Relaxed crystal structures

Sr2LaTa3O11 (Imm2), relaxed in r2SCAN:
{"group": "Imm2", "cell": {"a": 3.987, "b": 5.65, "c": 21.133}, "sites": [["La", "2a", 0, 0, 0.296], ["Sr", "2a", 0, 0, 0.697], ["Sr", "2b", 0, 0.5, 0.5004], ["Ta", "2b", 0, 0.5, 0.0002], ["Ta", "2a", 0, 0, 0.1346], ["Ta", "2a", 0, 0, 0.8658], ["O", "2a", 0, 0, 0.499], ["O", "2b", 0, 0.5, 0.6273], ["O", "2b", 0, 0.5, 0.3697], ["O", "4d", 0, 0.2444, 0.0636], ["O", "4d", 0, 0.2403, 0.9367], ["O", "4d", 0, 0.2342, 0.2003], ["O", "4d", 0, 0.247, 0.8025]]}
